Relaxed structures: Pmmn Ag3Sn(001) on Pnma PtGe(011)

3 cells of Ag3Sn(001) on 2 of PtGe(011), with [010] along [100]; the film is strained by −0.2% and −4.4% in the plane and +3.1% along its normal. The learned potential PET-MAD placed the film on the substrate, for up to three pairs of terminations. DFT then relaxed up to 6 Å on each side of the interface, with the rest of the substrate held and the rest of the film rigid, and the same atoms of each slab alone.

The interface (54 Ag, 32 Ge, 32 Pt and 18 Sn atoms), relaxed in r2SCAN+rVV10:
136
Lattice="5.7568 0 0 0 14.2678 0 0 0 40.96" pbc="T T F"
Ge 4.763 3.074 6.747
Ge 3.878 6.644 6.745
Ge 4.763 10.208 6.747
Ge 3.878 13.778 6.745
Pt 2.877 1.638 7.676
Pt 5.756 5.206 7.681
Pt 2.877 8.772 7.676
Pt 5.756 12.34 7.681
Pt 5.699 0.985 7.896
Pt 2.938 4.552 7.895
Pt 5.699 8.119 7.896
Pt 2.938 11.686 7.895
Ge 1.068 3.094 8.69
Ge 1.812 6.663 8.691
Ge 1.068 10.228 8.69
Ge 1.812 13.797 8.691
Ge 4.002 1.337 9.843
Ge 4.634 4.902 9.845
Ge 4.002 8.47 9.843
Ge 4.634 12.036 9.845
Pt 2.84 3.409 10.743
Pt 0.037 6.978 10.745
Pt 2.84 10.543 10.743
Pt 0.037 14.112 10.745
Pt 5.752 2.833 11.032
Pt 2.883 6.4 11.032
Pt 5.752 9.967 11.032
Pt 2.883 13.534 11.032
Ge 1.809 1.363 11.95
Ge 1.07 4.93 11.95
Ge 1.809 8.497 11.95
Ge 1.07 12.064 11.95
Ge 3.948 3.243 12.978
Ge 4.687 6.81 12.978
Ge 3.948 10.377 12.978
Ge 4.687 13.944 12.978
Pt 2.863 12.486 13.837
Pt 5.75 1.783 13.903
Pt 2.922 5.338 13.946
Pt 5.737 8.892 13.886
Pt 2.895 1.194 14.162
Pt 0.008 4.727 14.205
Pt 2.887 8.299 14.207
Pt 5.725 11.871 14.182
Ge 1.745 10.386 15.018
Ge 1.083 13.982 15.039
Ge 1.799 3.272 15.137
Ge 1.15 6.799 15.127
Ge 3.956 12.225 16.103
Ge 4.703 1.542 16.212
Ge 4.729 8.639 16.224
Ge 3.956 5.122 16.306
Pt 2.845 0.063 16.885
Pt 0.039 3.624 17.102
Pt 2.922 10.134 17.137
Pt 0.019 10.804 17.073
Pt 2.89 7.228 17.238
Pt 0.051 6.596 17.332
Pt 5.704 13.66 17.262
Pt 2.892 2.986 17.39
Ge 1.928 12.28 18.029
Ge 1.123 1.386 18.223
Ge 1.092 8.851 18.244
Ge 1.835 5.104 18.392
Sn 4.772 2.921 19.663
Sn 5.037 12.185 19.678
Sn 4.764 7.292 19.794
Ag 2.029 2.742 20.242
Ag 2.001 7.398 20.204
Ag 2.256 12.21 20.445
Ag 0.597 0.346 20.791
Ag 3.562 9.748 20.808
Ag 0.608 9.813 20.844
Ag 3.563 0.409 20.899
Ag 0.433 5.064 20.932
Ag 3.349 5.08 21.033
Ag 0.564 2.707 22.628
Ag 0.556 7.437 22.619
Ag 0.562 12.217 22.581
Ag 3.471 2.702 22.701
Ag 3.462 7.471 22.681
Ag 3.519 12.204 22.814
Sn 2.039 0.316 23.512
Ag 4.949 0.333 23.481
Sn 2.027 9.842 23.51
Ag 4.929 9.818 23.49
Sn 1.984 5.078 23.619
Ag 4.871 5.082 23.557
Sn 4.924 2.7 25.299
Sn 4.924 7.456 25.299
Sn 4.924 12.212 25.299
Ag 2.044 2.7 25.384
Ag 2.044 7.456 25.384
Ag 2.044 12.212 25.384
Ag 0.6 0.324 26.274
Ag 3.485 0.32 26.273
Ag 0.6 5.08 26.274
Ag 3.485 5.076 26.273
Ag 0.6 9.836 26.274
Ag 3.485 9.832 26.273
Ag 0.61 2.697 27.96
Ag 3.48 2.701 27.961
Ag 0.61 7.453 27.96
Ag 3.48 7.457 27.961
Ag 0.61 12.209 27.96
Ag 3.48 12.213 27.961
Ag 4.921 0.321 28.848
Ag 4.921 5.077 28.848
Ag 4.921 9.833 28.848
Sn 2.043 0.32 28.937
Sn 2.043 5.076 28.937
Sn 2.043 9.832 28.937
Sn 4.921 2.698 30.594
Sn 4.921 7.454 30.594
Sn 4.921 12.21 30.594
Ag 2.046 2.7 30.714
Ag 2.046 7.456 30.714
Ag 2.046 12.212 30.714
Ag 0.615 0.321 31.57
Ag 3.462 0.323 31.574
Ag 0.615 5.077 31.57
Ag 3.462 5.078 31.574
Ag 0.615 9.833 31.57
Ag 3.462 9.834 31.574
Ag 0.622 2.7 33.298
Ag 3.466 2.702 33.305
Ag 0.622 7.456 33.298
Ag 3.466 7.458 33.305
Ag 0.622 12.212 33.298
Ag 3.466 12.214 33.305
Ag 4.924 0.321 34.047
Ag 4.924 5.077 34.047
Ag 4.924 9.833 34.047
Sn 2.04 0.329 34.254
Sn 2.04 5.085 34.254
Sn 2.04 9.841 34.254

The strained slab of Pmmn Ag3Sn(001) alone (54 Ag and 18 Sn atoms), relaxed in r2SCAN+rVV10:
72
Lattice="5.7568 0 0 0 14.2678 0 0 0 28" pbc="T T F"
Sn 4.925 2.705 6.803
Sn 4.925 7.461 6.804
Sn 4.925 12.217 6.803
Ag 2.047 2.705 7.073
Ag 2.047 7.461 7.074
Ag 2.047 12.217 7.073
Ag 0.587 0.327 7.805
Ag 3.506 0.327 7.809
Ag 0.587 5.083 7.806
Ag 3.506 5.083 7.809
Ag 0.588 9.839 7.809
Ag 3.507 9.839 7.807
Ag 0.594 2.704 9.528
Ag 3.502 2.704 9.53
Ag 0.593 7.46 9.528
Ag 3.501 7.46 9.53
Ag 0.594 12.216 9.529
Ag 3.502 12.215 9.529
Ag 4.927 0.325 10.396
Ag 4.927 5.081 10.396
Ag 4.926 9.837 10.396
Sn 2.048 0.325 10.487
Sn 2.048 5.081 10.487
Sn 2.047 9.837 10.487
Sn 4.929 2.702 12.182
Sn 4.929 7.458 12.182
Sn 4.929 12.214 12.182
Ag 2.05 2.702 12.267
Ag 2.05 7.458 12.267
Ag 2.05 12.214 12.267
Ag 0.606 0.326 13.157
Ag 3.491 0.322 13.156
Ag 0.606 5.082 13.157
Ag 3.491 5.078 13.156
Ag 0.606 9.838 13.157
Ag 3.491 9.834 13.156
Ag 0.616 2.699 14.843
Ag 3.486 2.703 14.844
Ag 0.616 7.455 14.843
Ag 3.486 7.459 14.844
Ag 0.616 12.211 14.843
Ag 3.486 12.215 14.844
Ag 4.927 0.323 15.731
Ag 4.927 5.079 15.731
Ag 4.927 9.835 15.731
Sn 2.049 0.322 15.82
Sn 2.049 5.078 15.82
Sn 2.049 9.834 15.82
Sn 4.927 2.7 17.477
Sn 4.927 7.456 17.477
Sn 4.927 12.212 17.477
Ag 2.052 2.702 17.597
Ag 2.052 7.458 17.597
Ag 2.052 12.214 17.597
Ag 0.621 0.323 18.453
Ag 3.468 0.325 18.457
Ag 0.621 5.079 18.453
Ag 3.468 5.081 18.457
Ag 0.621 9.835 18.453
Ag 3.468 9.837 18.457
Ag 0.628 2.703 20.181
Ag 3.472 2.705 20.188
Ag 0.628 7.459 20.181
Ag 3.472 7.46 20.188
Ag 0.628 12.214 20.181
Ag 3.472 12.216 20.188
Ag 4.929 0.323 20.93
Ag 4.929 5.079 20.93
Ag 4.929 9.835 20.93
Sn 2.046 0.331 21.137
Sn 2.046 5.087 21.137
Sn 2.046 9.843 21.137
